Relaxed point defects in AcTe2 (P21/c)

Each is one defect in a periodic cell, named by the atoms that it adds and removes. Nearby atoms may have rearranged, and its site needn't be the most stable one. Unless it was free, the lattice is the bulk crystal's, which may come from another functional.

One Ac vacancy (Ac15Te32, charge -3), relaxed in r2SCAN+rVV10:
47
Lattice="0.0109 9.3387 -9.4153 -0.0109 9.3387 9.4153 9.4749 9.3387 0.0055" pbc="T T T"
Te 4.761 15.002 -8.238
Ac 7.349 17.489 -8.209
Te 4.729 12.598 -5.885
Te 8.206 15.15 -5.89
Te 4.731 17.357 -5.88
Te 8.186 19.833 -5.889
Te 4.738 10.589 -3.65
Te 4.745 15.202 -3.604
Te 1.248 8.149 -3.498
Te 1.25 12.907 -3.474
Ac 7.342 12.864 -3.532
Ac 7.328 17.561 -3.541
Ac 7.334 22.197 -3.537
Ac 2.13 10.532 -1.309
Te 4.757 12.891 -1.258
Ac 2.135 5.869 -1.206
Te 4.753 8.287 -1.213
Te 8.208 10.512 -1.183
Ac 2.149 15.206 -1.191
Te 8.176 15.182 -1.186
Te 8.201 19.853 -1.167
Te 8.187 24.526 -1.177
Te 4.768 17.637 -1.106
Te 4.751 22.229 -1.119
Te 1.235 3.558 1.097
Te 4.72 10.398 1.131
Te 1.258 17.46 1.128
Te 1.284 8.155 1.173
Te 1.288 12.823 1.176
Ac 7.322 12.781 1.199
Te 4.748 15.132 1.199
Ac 7.345 17.473 1.189
Ac 7.346 22.132 1.191
Te 4.732 19.746 1.325
Ac 2.125 5.67 3.5
Ac 2.187 10.466 3.52
Te 4.722 12.796 3.53
Te 8.196 15.165 3.531
Ac 2.123 15.274 3.511
Te 4.749 17.543 3.537
Te 8.246 19.829 3.532
Te 4.749 15.345 5.83
Te 1.288 8.179 5.88
Te 4.712 10.605 5.934
Te 1.278 12.845 5.873
Ac 7.346 17.549 5.896
Ac 2.125 10.534 8.354

One Te vacancy (Ac16Te31, charge +2), loosely relaxed in r2SCAN+rVV10:
47
Lattice="0.0109 9.3387 -9.4153 -0.0109 9.3387 9.4153 9.4749 9.3387 0.0055" pbc="T T T"
Ac 7.387 17.48 -8.196
Ac 2.162 10.387 -5.877
Te 8.108 15.088 -5.879
Te 4.738 17.513 -5.87
Te 8.258 19.822 -5.879
Te 1.403 12.853 -3.613
Ac 7.413 22.216 -3.553
Te 1.269 8.151 -3.533
Te 4.743 15.335 -3.515
Ac 7.369 17.552 -3.535
Te 4.739 10.459 -3.366
Ac 7.335 12.875 -3.423
Ac 2.096 5.844 -1.217
Te 4.752 8.246 -1.168
Ac 2.104 10.556 -1.172
Ac 2.121 15.191 -1.19
Te 4.737 17.592 -1.174
Te 8.202 19.858 -1.21
Te 8.211 24.525 -1.207
Te 8.213 10.501 -1.147
Te 4.749 12.942 -1.079
Te 8.201 15.183 -1.147
Te 4.704 5.849 1.047
Te 4.757 19.663 1.095
Ac 7.332 22.156 1.087
Te 1.268 8.187 1.167
Te 4.728 10.431 1.215
Te 1.235 12.837 1.157
Ac 7.406 12.805 1.208
Te 4.734 15.036 1.211
Te 1.279 17.472 1.186
Ac 7.359 17.462 1.206
Te 1.385 3.489 1.257
Ac 2.126 5.912 3.515
Ac 2.06 10.499 3.522
Te 4.736 12.735 3.521
Ac 2.066 15.117 3.518
Te 8.233 15.178 3.528
Te 4.73 17.328 3.541
Te 8.066 19.921 3.532
Te 4.731 15.23 5.817
Te 1.257 8.217 5.886
Te 4.735 10.66 5.852
Te 1.222 12.843 5.896
Ac 7.364 17.525 5.871
Te 4.74 12.944 8.146
Ac 2.112 10.549 8.225

One Te vacancy (Ac16Te31, charge -2), loosely relaxed in r2SCAN+rVV10:
47
Lattice="0.0109 9.3387 -9.4153 -0.0109 9.3387 9.4153 9.4749 9.3387 0.0055" pbc="T T T"
Ac 7.278 17.403 -8.237
Te 4.768 14.875 -8.011
Ac 2.025 10.496 -5.882
Te 8.305 15.118 -5.884
Te 4.738 17.189 -5.895
Te 8.106 19.796 -5.887
Te 4.731 14.954 -3.86
Te 4.741 10.802 -3.758
Te 1.185 12.846 -3.583
Te 1.248 8.153 -3.534
Ac 7.462 12.86 -3.512
Ac 7.253 17.442 -3.516
Ac 7.199 22.2 -3.51
Te 4.734 19.787 -3.445
Te 4.742 12.852 -1.484
Ac 2.225 10.5 -1.262
Ac 2.241 15.206 -1.293
Te 8.238 15.183 -1.154
Te 4.746 17.546 -1.197
Te 8.231 19.85 -1.207
Te 8.23 24.51 -1.198
Ac 2.242 5.864 -1.116
Te 4.741 8.217 -1.121
Te 8.241 10.506 -1.143
Te 4.751 22.194 -0.883
Te 4.73 10.346 1.114
Te 1.388 12.835 1.129
Te 4.732 15.222 1.063
Te 1.183 3.501 1.22
Te 1.235 8.19 1.174
Ac 7.199 12.822 1.162
Te 1.259 17.479 1.175
Ac 7.225 17.58 1.164
Ac 7.464 22.155 1.175
Te 4.744 20.066 1.496
Ac 2.001 5.839 3.502
Ac 2.247 10.476 3.53
Te 4.735 12.784 3.523
Ac 2.286 15.181 3.516
Te 8.079 15.22 3.531
Te 8.279 19.895 3.549
Te 4.733 17.797 3.552
Te 1.227 8.2 5.872
Te 1.368 12.848 5.93
Ac 7.236 17.619 5.925
Te 4.732 15.325 5.961
Ac 2.228 10.499 8.321

One Te vacancy (Ac16Te31, charge -1, atomic moments summing to 0.6 μB), relaxed in r2SCAN+rVV10:
47
Lattice="0.0109 9.3387 -9.4153 -0.0109 9.3387 9.4153 9.4749 9.3387 0.0055" pbc="T T T"
Ac 7.313 17.415 -8.231
Te 4.753 14.825 -7.997
Ac 2.018 10.495 -5.892
Te 8.301 15.121 -5.882
Te 4.754 17.205 -5.892
Te 8.109 19.81 -5.888
Te 4.725 10.826 -3.755
Te 4.722 14.952 -3.842
Te 1.213 12.855 -3.584
Te 1.272 8.158 -3.534
Ac 7.486 12.865 -3.503
Ac 7.297 17.46 -3.518
Ac 7.222 22.216 -3.508
Te 4.734 19.807 -3.43
Te 4.736 12.864 -1.468
Ac 2.194 10.51 -1.25
Ac 2.191 15.203 -1.257
Te 8.238 15.188 -1.156
Te 4.738 17.54 -1.21
Te 8.217 19.849 -1.199
Te 8.224 24.516 -1.186
Ac 2.212 5.855 -1.126
Te 4.741 8.222 -1.13
Te 8.227 10.507 -1.148
Te 4.747 22.183 -0.905
Te 4.733 10.348 1.101
Te 1.38 12.835 1.136
Te 4.734 15.213 1.066
Te 1.178 3.5 1.219
Te 1.243 8.185 1.169
Ac 7.215 12.825 1.164
Te 1.258 17.487 1.172
Ac 7.265 17.553 1.167
Ac 7.483 22.158 1.166
Te 4.742 20.058 1.47
Ac 1.977 5.852 3.495
Ac 2.232 10.476 3.521
Te 4.742 12.777 3.526
Ac 2.279 15.178 3.513
Te 8.077 15.215 3.529
Te 4.739 17.777 3.537
Te 8.263 19.886 3.548
Te 1.233 8.2 5.881
Te 1.377 12.843 5.923
Ac 7.263 17.597 5.92
Te 4.727 15.318 5.964
Ac 2.184 10.506 8.313

One interstitial Ac atom (Ac17Te32, charge +3), loosely relaxed in r2SCAN+rVV10:
49
Lattice="0.0109 9.3387 -9.4153 -0.0109 9.3387 9.4153 9.4749 9.3387 0.0055" pbc="T T T"
Ac 3.849 12.838 -8.296
Ac 7.466 17.616 -8.236
Te 8.165 15.198 -5.892
Te 8.217 19.873 -5.909
Ac 2.115 10.393 -5.774
Te 4.739 17.63 -5.723
Te 4.808 12.835 -5.432
Ac 7.445 22.214 -3.653
Te 1.306 12.877 -3.556
Te 1.258 8.2 -3.536
Ac 7.438 12.864 -3.467
Ac 7.423 17.547 -3.531
Te 4.732 10.459 -3.38
Te 4.724 15.353 -3.44
Ac 2.108 5.98 -1.321
Te 4.723 8.394 -1.28
Te 4.72 17.41 -1.346
Te 8.202 10.542 -1.185
Ac 2.039 10.582 -1.181
Te 4.674 12.955 -1.23
Ac 2.032 15.197 -1.178
Te 8.211 15.177 -1.191
Te 8.14 19.877 -1.2
Te 8.141 24.545 -1.206
Te 1.301 8.176 1.15
Te 4.673 10.454 1.141
Ac 7.099 12.832 1.149
Te 4.793 19.335 1.11
Te 0.869 3.535 1.171
Te 4.817 6.366 1.179
Te 1.271 12.868 1.158
Te 4.662 15.166 1.179
Ac 7.439 17.418 1.159
Te 1.309 17.533 1.165
Ac 7.475 22.206 1.164
Ac 2.024 10.529 3.463
Te 4.675 12.786 3.504
Ac 2.056 15.164 3.492
Te 8.199 15.174 3.489
Te 8.134 19.853 3.503
Ac 2.087 5.958 3.614
Te 4.72 17.377 3.64
Te 4.705 10.429 5.682
Te 4.715 15.361 5.749
Te 1.23 8.184 5.849
Te 1.284 12.857 5.859
Ac 7.38 17.541 5.873
Te 4.783 12.849 7.674
Ac 2.072 10.389 8.057

One interstitial Te atom (Ac16Te33, charge +2), loosely relaxed in r2SCAN+rVV10:
49
Lattice="0.0109 9.3387 -9.4153 -0.0109 9.3387 9.4153 9.4749 9.3387 0.0055" pbc="T T T"
Ac 7.416 17.555 -8.2
Ac 2.15 10.467 -5.869
Te 8.246 19.839 -5.866
Te 8.218 15.242 -5.805
Te 4.774 17.589 -5.758
Te 4.737 12.817 -5.507
Ac 7.403 22.205 -3.593
Te 1.32 8.192 -3.507
Te 1.283 12.842 -3.525
Ac 7.378 12.849 -3.458
Te 4.759 15.307 -3.458
Ac 7.462 17.549 -3.459
Te 4.746 10.464 -3.386
Te 4.726 17.318 -1.275
Ac 2.121 5.868 -1.199
Te 4.74 8.41 -1.193
Ac 2.056 10.536 -1.183
Te 8.223 10.503 -1.164
Te 4.748 12.901 -1.172
Ac 2.07 15.168 -1.197
Te 8.227 15.167 -1.161
Te 8.139 24.507 -1.153
Te 8.117 19.902 -1.127
Te 4.742 22.074 0.974
Te 4.578 19.241 1.145
Te 1.197 3.488 1.182
Te 4.646 6.251 1.156
Te 1.276 8.194 1.18
Te 4.742 10.459 1.171
Te 1.579 12.844 1.186
Ac 7.354 12.807 1.181
Te 4.748 15.068 1.2
Te 1.255 17.434 1.186
Ac 7.398 17.435 1.2
Ac 7.88 22.252 1.331
Ac 2.126 5.832 3.526
Ac 2.071 10.486 3.521
Te 4.756 12.781 3.474
Te 8.223 15.169 3.532
Ac 2.118 15.164 3.562
Te 4.737 17.356 3.642
Te 8.16 19.821 3.556
Te 4.719 10.382 5.708
Te 1.226 12.823 5.843
Te 4.743 15.388 5.808
Te 1.281 8.154 5.874
Ac 7.417 17.523 5.918
Te 4.551 12.841 7.56
Ac 2.092 10.454 8.197

One interstitial Te atom (Ac16Te33, charge +4), loosely relaxed in r2SCAN+rVV10:
49
Lattice="0.0109 9.3387 -9.4153 -0.0109 9.3387 9.4153 9.4749 9.3387 0.0055" pbc="T T T"
Ac 7.447 17.56 -8.228
Ac 2.099 10.446 -5.864
Te 8.235 19.841 -5.88
Te 8.162 15.221 -5.825
Te 4.658 12.838 -5.383
Ac 7.421 22.196 -3.587
Te 1.289 8.179 -3.526
Te 1.262 12.842 -3.533
Te 4.736 15.267 -3.482
Ac 7.43 17.546 -3.489
Te 4.711 10.495 -3.414
Ac 7.429 12.85 -3.45
Ac 2.096 5.895 -1.188
Te 4.744 8.459 -1.164
Ac 2.002 10.527 -1.215
Te 8.22 10.504 -1.175
Ac 2.044 15.155 -1.224
Te 8.228 15.164 -1.172
Te 4.736 17.206 -1.21
Te 8.143 24.553 -1.211
Te 4.778 12.856 -1.061
Te 8.093 19.883 -1.145
Te 4.845 22.018 1.145
Te 1.299 3.484 1.175
Te 4.666 6.231 1.159
Te 1.297 8.222 1.174
Te 4.752 10.573 1.153
Te 1.628 12.842 1.175
Ac 7.488 12.825 1.19
Te 4.743 14.987 1.206
Te 1.26 17.415 1.181
Ac 7.461 17.438 1.188
Te 4.576 19.187 1.177
Ac 7.982 22.308 1.21
Te 4.748 12.817 3.411
Ac 2.096 5.875 3.527
Te 4.747 8.444 3.506
Ac 2.002 10.511 3.543
Te 8.225 15.168 3.534
Te 8.091 19.874 3.514
Ac 2.045 15.153 3.577
Te 4.739 17.179 3.561
Te 4.711 10.45 5.747
Te 1.26 8.164 5.86
Te 1.253 12.828 5.875
Te 4.731 15.288 5.862
Ac 7.406 17.536 5.873
Te 4.572 12.851 7.705
Ac 2.074 10.425 8.201

One interstitial Te atom (Ac16Te33, charge -2), loosely relaxed in r2SCAN+rVV10:
49
Lattice="0.0109 9.3387 -9.4153 -0.0109 9.3387 9.4153 9.4749 9.3387 0.0055" pbc="T T T"
Te 4.773 15.044 -8.356
Ac 7.34 17.481 -8.239
Te 4.773 12.695 -5.877
Te 8.214 15.18 -5.89
Te 4.724 17.424 -5.914
Te 8.199 19.835 -5.93
Ac 2.16 10.475 -5.842
Te 1.274 8.158 -3.551
Te 4.737 15.298 -3.624
Ac 7.315 17.524 -3.608
Ac 7.288 22.242 -3.615
Te 1.269 12.868 -3.541
Te 4.685 10.585 -3.354
Ac 7.266 12.924 -3.43
Te 8.138 19.9 -1.638
Ac 2.2 5.765 -1.281
Ac 2.205 15.319 -1.273
Ac 2.003 10.56 -1.158
Te 8.231 15.189 -1.184
Te 8.209 24.543 -1.19
Te 4.682 8.275 -1.122
Te 8.187 10.511 -1.108
Te 4.7 12.925 -1.125
Te 4.802 17.657 -1.139
Te 4.792 22.22 -1.143
Te 1.445 7.678 1.126
Te 1.399 13.29 1.052
Te 4.771 15.107 1.074
Te 1.283 3.422 1.168
Ac 7.328 12.808 1.182
Ac 7.436 17.399 1.2
Te 1.289 17.564 1.17
Ac 7.438 22.203 1.183
Te 4.651 10.404 1.262
Te 4.818 19.752 1.269
Te 9.441 19.789 1.312
Ac 2.193 5.697 3.501
Te 4.684 12.721 3.488
Te 8.217 15.149 3.528
Ac 2.172 15.213 3.481
Te 4.774 17.463 3.53
Ac 2.054 10.436 3.614
Te 7.973 19.867 4.049
Te 4.718 15.25 5.785
Te 1.229 8.181 5.874
Te 1.254 12.84 5.865
Te 4.694 10.605 5.959
Ac 7.259 17.51 6.002
Ac 2.133 10.533 8.253

One interstitial Te atom (Ac16Te33, charge +3, atomic moments summing to 0.6 μB), loosely relaxed in r2SCAN+rVV10:
49
Lattice="0.0109 9.3387 -9.4153 -0.0109 9.3387 9.4153 9.4749 9.3387 0.0055" pbc="T T T"
Ac 7.425 17.551 -8.206
Ac 2.127 10.457 -5.875
Te 8.245 19.835 -5.874
Te 8.186 15.222 -5.813
Te 4.7 12.809 -5.471
Ac 7.418 22.192 -3.589
Te 1.305 8.184 -3.516
Te 1.283 12.846 -3.531
Te 4.739 15.293 -3.461
Ac 7.445 17.541 -3.469
Te 4.737 10.48 -3.416
Ac 7.403 12.842 -3.449
Ac 2.108 5.889 -1.188
Te 4.735 8.462 -1.168
Ac 2.04 10.542 -1.203
Te 8.223 10.5 -1.165
Ac 2.042 15.166 -1.201
Te 8.235 15.167 -1.169
Te 4.728 17.283 -1.226
Te 8.127 24.508 -1.156
Te 4.742 12.915 -1.129
Te 8.121 19.883 -1.138
Te 4.78 22.082 1.018
Te 4.598 19.243 1.145
Te 1.245 3.482 1.177
Te 4.63 6.27 1.172
Te 1.274 8.222 1.176
Te 4.747 10.517 1.16
Te 1.596 12.838 1.181
Ac 7.424 12.81 1.181
Te 4.76 15.024 1.195
Te 1.269 17.438 1.185
Ac 7.429 17.426 1.193
Ac 7.935 22.233 1.301
Te 4.765 12.795 3.428
Ac 2.105 5.854 3.53
Ac 2.051 10.497 3.53
Te 8.218 15.167 3.535
Te 4.75 8.327 3.625
Ac 2.082 15.159 3.563
Te 4.747 17.271 3.58
Te 8.146 19.816 3.553
Te 4.72 10.406 5.716
Te 4.72 15.351 5.831
Te 1.265 8.156 5.877
Te 1.242 12.833 5.855
Ac 7.406 17.512 5.917
Te 4.555 12.836 7.602
Ac 2.083 10.447 8.197

One interstitial Te atom (Ac16Te33, charge -1, atomic moments summing to 0.5 μB), relaxed in r2SCAN+rVV10:
49
Lattice="0.0109 9.3387 -9.4153 -0.0109 9.3387 9.4153 9.4749 9.3387 0.0055" pbc="T T T"
Ac 7.386 17.526 -8.235
Ac 2.195 10.475 -5.86
Te 4.778 12.725 -5.869
Te 8.217 15.21 -5.884
Te 4.732 17.441 -5.908
Te 8.234 19.837 -5.902
Te 4.742 15.3 -3.631
Ac 7.343 17.525 -3.587
Ac 7.336 22.237 -3.589
Te 1.294 8.178 -3.538
Te 1.303 12.856 -3.53
Te 4.707 10.571 -3.356
Ac 7.283 12.948 -3.431
Te 8.186 19.901 -1.556
Ac 2.188 5.795 -1.277
Ac 2.211 15.293 -1.262
Te 8.24 15.163 -1.199
Te 4.783 17.633 -1.17
Te 8.238 24.559 -1.19
Te 4.703 8.298 -1.146
Te 8.221 10.508 -1.133
Ac 2.033 10.553 -1.112
Te 4.711 12.894 -1.143
Te 4.719 5.834 1.07
Te 1.4 7.796 1.13
Te 1.372 13.182 1.071
Te 4.732 14.981 1.109
Te 1.307 3.442 1.16
Ac 7.37 12.767 1.181
Ac 7.277 17.214 1.174
Te 1.317 17.544 1.162
Ac 7.313 22.375 1.152
Te 4.69 10.411 1.255
Te 4.828 19.763 1.258
Te 9.015 19.788 1.381
Ac 2.182 5.722 3.497
Ac 2.027 10.448 3.499
Te 4.702 12.683 3.511
Te 8.23 15.115 3.54
Ac 2.157 15.196 3.492
Te 4.772 17.434 3.555
Te 8.116 19.884 4.121
Te 1.266 8.172 5.849
Te 4.727 15.239 5.781
Te 4.721 10.597 5.877
Te 1.274 12.853 5.851
Ac 7.293 17.472 6.002
Ac 2.167 10.538 8.232
Te 4.763 12.92 8.227

Ac in place of one Te atom (Ac17Te31, charge +1), loosely relaxed in r2SCAN+rVV10:
48
Lattice="0.0109 9.3387 -9.4153 -0.0109 9.3387 9.4153 9.4749 9.3387 0.0055" pbc="T T T"
Te 4.748 14.895 -8.221
Ac 7.281 17.376 -8.196
Ac 1.951 10.377 -5.877
Ac 5.506 12.842 -5.879
Te 8.184 14.952 -5.867
Te 4.686 17.335 -5.913
Te 8.079 19.759 -5.885
Te 4.673 10.776 -3.656
Te 4.616 15.083 -3.732
Te 1.265 12.866 -3.63
Ac 7.276 22.223 -3.638
Te 1.206 8.11 -3.534
Ac 7.232 17.431 -3.544
Te 4.722 19.844 -3.455
Ac 7.69 12.857 -3.039
Ac 2.2 10.538 -1.257
Ac 2.195 15.242 -1.271
Te 8.232 19.802 -1.333
Te 8.233 24.6 -1.324
Te 4.757 12.937 -1.19
Te 4.747 17.568 -1.21
Ac 2.191 5.911 -1.127
Te 4.733 8.291 -1.065
Te 8.255 10.439 -0.998
Te 8.239 15.282 -1.027
Ac 7.682 22.174 0.731
Te 1.433 12.851 1.102
Te 4.726 15.201 1.102
Te 1.2 8.271 1.172
Te 4.73 10.351 1.165
Te 1.228 17.424 1.187
Ac 7.203 17.635 1.194
Te 1.231 3.518 1.264
Ac 7.266 12.835 1.281
Te 4.657 19.996 1.362
Ac 1.888 5.958 3.491
Ac 2.168 10.511 3.535
Te 4.705 12.754 3.516
Ac 2.199 15.13 3.53
Te 8.042 15.29 3.527
Te 4.669 17.533 3.563
Te 8.142 20.07 3.553
Te 1.19 8.272 5.872
Te 4.719 15.331 5.93
Ac 7.207 17.673 5.909
Te 1.43 12.851 5.977
Te 4.747 12.897 8.24
Ac 2.2 10.505 8.335

Ac in place of one Te atom (Ac17Te31, charge +3), loosely relaxed in r2SCAN+rVV10:
48
Lattice="0.0109 9.3387 -9.4153 -0.0109 9.3387 9.4153 9.4749 9.3387 0.0055" pbc="T T T"
Te 4.693 14.78 -8.146
Ac 7.301 17.344 -8.138
Ac 1.876 10.287 -5.977
Te 8.076 19.775 -5.934
Te 8.047 14.916 -5.788
Ac 5.095 12.867 -5.448
Te 4.585 10.233 -3.772
Te 1.449 12.845 -3.801
Te 4.579 15.499 -3.742
Ac 7.376 22.189 -3.694
Te 1.219 8.071 -3.535
Ac 7.32 17.523 -3.489
Ac 7.958 12.823 -3.095
Te 4.838 12.85 -1.7
Ac 2.195 10.53 -1.297
Ac 2.197 15.162 -1.281
Te 8.264 19.85 -1.304
Te 8.262 24.497 -1.289
Ac 2.168 5.876 -1.092
Te 8.224 15.308 -1.054
Te 8.235 10.365 -1.032
Te 4.735 8.203 -0.907
Te 4.732 17.525 -0.949
Ac 7.581 22.16 0.869
Te 1.209 8.325 1.143
Te 4.724 10.433 1.115
Te 1.394 12.839 1.072
Ac 7.261 12.838 1.128
Te 4.714 15.214 1.148
Te 1.212 3.501 1.232
Te 1.214 17.354 1.159
Ac 7.289 17.637 1.266
Te 4.674 20.122 1.316
Te 4.732 12.83 3.342
Ac 1.868 6.056 3.431
Ac 2.123 10.575 3.511
Ac 2.126 15.099 3.519
Te 8.064 15.25 3.49
Te 4.646 8.248 3.604
Te 4.666 17.415 3.649
Te 8.035 20.081 3.618
Te 1.209 8.28 5.88
Te 4.738 10.589 5.96
Te 1.581 12.843 5.966
Te 4.737 15.16 5.983
Ac 7.312 17.509 5.956
Te 4.783 12.846 8.1
Ac 2.163 10.479 8.326

Ac in place of one Te atom (Ac17Te31, charge +5), loosely relaxed in r2SCAN+rVV10:
48
Lattice="0.0109 9.3387 -9.4153 -0.0109 9.3387 9.4153 9.4749 9.3387 0.0055" pbc="T T T"
Ac 7.361 17.438 -8.196
Ac 1.964 10.169 -5.891
Ac 4.873 12.861 -5.855
Te 7.903 14.897 -5.871
Te 8.165 19.766 -5.887
Te 1.594 12.851 -3.778
Ac 7.356 17.497 -3.552
Ac 7.481 22.194 -3.623
Te 1.241 8.051 -3.502
Te 4.723 15.285 -3.489
Te 4.731 10.487 -3.402
Ac 7.571 12.843 -3.095
Te 8.244 19.811 -1.332
Te 8.249 24.574 -1.328
Ac 2.122 5.828 -1.171
Ac 2.123 10.551 -1.216
Ac 2.139 15.173 -1.214
Te 4.736 17.605 -1.187
Te 4.759 8.221 -1.15
Te 8.236 10.441 -1.026
Te 4.788 12.918 -0.955
Te 8.238 15.235 -1.026
Ac 7.577 22.18 0.768
Te 4.731 5.786 1.06
Te 1.223 8.294 1.127
Te 1.336 12.84 1.112
Te 4.713 19.768 1.112
Te 4.727 10.477 1.242
Te 1.238 17.365 1.151
Ac 7.316 17.538 1.213
Ac 7.46 12.819 1.273
Te 4.738 15.038 1.251
Te 1.56 3.492 1.401
Ac 1.915 6.158 3.504
Te 4.695 8.282 3.52
Ac 2.004 10.566 3.511
Te 4.736 12.75 3.529
Ac 2.026 15.074 3.525
Te 8.131 15.241 3.525
Te 4.685 17.26 3.541
Te 7.863 20.126 3.526
Te 4.725 10.646 5.803
Te 4.728 15.157 5.82
Te 1.225 8.3 5.905
Te 1.324 12.836 5.94
Ac 7.32 17.564 5.855
Te 4.773 12.869 8.01
Ac 2.1 10.541 8.26

Ac in place of one Te atom (Ac17Te31, charge -1), loosely relaxed in r2SCAN+rVV10:
48
Lattice="0.0109 9.3387 -9.4153 -0.0109 9.3387 9.4153 9.4749 9.3387 0.0055" pbc="T T T"
Te 4.742 14.876 -8.16
Ac 7.284 17.373 -8.196
Ac 1.987 10.388 -5.895
Te 8.193 14.972 -5.853
Te 4.663 17.402 -5.908
Te 8.099 19.762 -5.875
Ac 5.559 12.854 -5.815
Te 4.622 15.076 -3.759
Te 4.656 10.739 -3.672
Te 1.251 12.857 -3.637
Ac 7.279 22.215 -3.637
Te 1.213 8.111 -3.542
Ac 7.24 17.421 -3.548
Te 4.723 19.798 -3.422
Ac 7.649 12.847 -3.025
Ac 2.186 10.539 -1.27
Ac 2.184 15.22 -1.294
Te 8.23 19.747 -1.343
Te 8.23 24.638 -1.327
Te 4.765 12.909 -1.17
Te 4.739 17.533 -1.159
Ac 2.197 5.9 -1.122
Te 4.723 8.277 -1.039
Te 8.249 10.429 -0.999
Te 8.238 15.288 -1.027
Ac 7.616 22.166 0.652
Te 1.395 12.852 1.093
Te 4.718 15.251 1.096
Te 1.228 3.514 1.24
Te 1.2 8.276 1.156
Te 4.722 10.357 1.158
Te 1.23 17.424 1.173
Ac 7.225 17.64 1.197
Ac 7.272 12.847 1.273
Te 4.696 20.057 1.386
Ac 1.938 5.961 3.481
Ac 2.164 10.526 3.54
Te 4.699 12.783 3.502
Ac 2.193 15.137 3.529
Te 8.063 15.287 3.536
Te 4.655 17.54 3.551
Te 8.162 20.059 3.552
Te 1.191 8.273 5.868
Ac 7.218 17.66 5.897
Te 1.406 12.85 5.976
Te 4.715 15.352 5.96
Te 4.748 12.886 8.208
Ac 2.206 10.497 8.337

Ac in place of one Te atom (Ac17Te31, charge +2, atomic moments summing to 0.6 μB), loosely relaxed in r2SCAN+rVV10:
48
Lattice="0.0109 9.3387 -9.4153 -0.0109 9.3387 9.4153 9.4749 9.3387 0.0055" pbc="T T T"
Te 4.735 14.847 -8.23
Ac 7.288 17.375 -8.189
Ac 1.951 10.372 -5.883
Ac 5.468 12.839 -5.876
Te 8.147 14.946 -5.856
Te 4.698 17.322 -5.892
Te 8.095 19.766 -5.886
Te 4.671 15.085 -3.673
Te 4.646 10.751 -3.609
Te 1.275 12.878 -3.642
Ac 7.276 17.462 -3.551
Ac 7.299 22.231 -3.636
Te 1.223 8.113 -3.532
Ac 7.683 12.87 -3.05
Ac 2.178 10.543 -1.253
Te 8.234 19.805 -1.326
Te 8.236 24.611 -1.328
Te 4.762 12.948 -1.18
Ac 2.164 15.228 -1.249
Te 4.734 17.574 -1.204
Ac 2.175 5.912 -1.13
Te 4.739 8.292 -1.061
Te 8.228 10.441 -1.019
Te 8.233 15.29 -1.03
Ac 7.687 22.196 0.723
Te 4.724 10.357 1.146
Te 1.428 12.843 1.112
Te 4.724 15.172 1.137
Te 1.2 8.268 1.175
Te 1.233 17.424 1.188
Ac 7.242 17.61 1.214
Te 1.27 3.517 1.274
Ac 7.288 12.823 1.277
Te 4.661 19.991 1.3
Ac 1.884 5.974 3.502
Ac 2.163 10.503 3.528
Te 4.713 12.754 3.514
Ac 2.182 15.126 3.534
Te 8.056 15.281 3.53
Te 8.115 20.08 3.536
Te 4.672 17.514 3.563
Te 1.194 8.269 5.879
Te 4.716 10.542 5.931
Te 4.718 15.329 5.936
Ac 7.227 17.664 5.903
Te 1.412 12.859 5.961
Te 4.749 12.909 8.209
Ac 2.152 10.524 8.301

Te in place of one Ac atom (Ac15Te33, charge +1), loosely relaxed in r2SCAN+rVV10:
48
Lattice="0.0109 9.3387 -9.4153 -0.0109 9.3387 9.4153 9.4749 9.3387 0.0055" pbc="T T T"
Ac 7.244 17.402 -8.276
Te 4.744 14.978 -8.219
Te 1.385 10.447 -5.947
Te 4.711 12.563 -5.882
Te 8.239 15.162 -5.89
Te 4.773 17.326 -5.882
Te 8.039 19.853 -5.862
Te 1.19 8.294 -3.675
Te 4.731 10.571 -3.699
Te 1.2 12.741 -3.645
Ac 7.407 12.828 -3.568
Te 4.753 15.145 -3.595
Ac 7.255 17.466 -3.444
Ac 7.265 22.298 -3.44
Te 4.756 12.878 -1.327
Ac 2.25 5.9 -1.218
Te 4.752 8.293 -1.246
Ac 2.144 10.539 -1.239
Te 8.228 10.504 -1.185
Ac 2.252 15.195 -1.212
Te 8.303 15.16 -1.176
Te 8.205 19.85 -1.184
Te 4.753 17.65 -1.062
Te 4.741 22.238 -1.065
Te 8.306 24.544 -1.142
Te 1.332 8.135 1.15
Te 4.755 10.396 1.083
Ac 7.234 12.86 1.101
Te 1.345 12.843 1.156
Te 4.726 15.177 1.24
Ac 7.391 17.491 1.212
Ac 7.39 22.112 1.222
Te 1.185 3.314 1.322
Te 1.176 17.663 1.334
Te 4.714 19.735 1.317
Ac 2.141 5.753 3.519
Ac 2.237 10.449 3.499
Te 4.789 12.774 3.537
Ac 2.157 15.16 3.534
Te 8.206 15.152 3.523
Te 4.731 17.566 3.541
Te 8.307 19.82 3.522
Te 4.751 15.406 5.834
Te 1.339 8.16 5.887
Te 4.781 10.594 5.892
Te 1.345 12.864 5.886
Ac 7.409 17.567 5.872
Ac 2.157 10.538 8.227
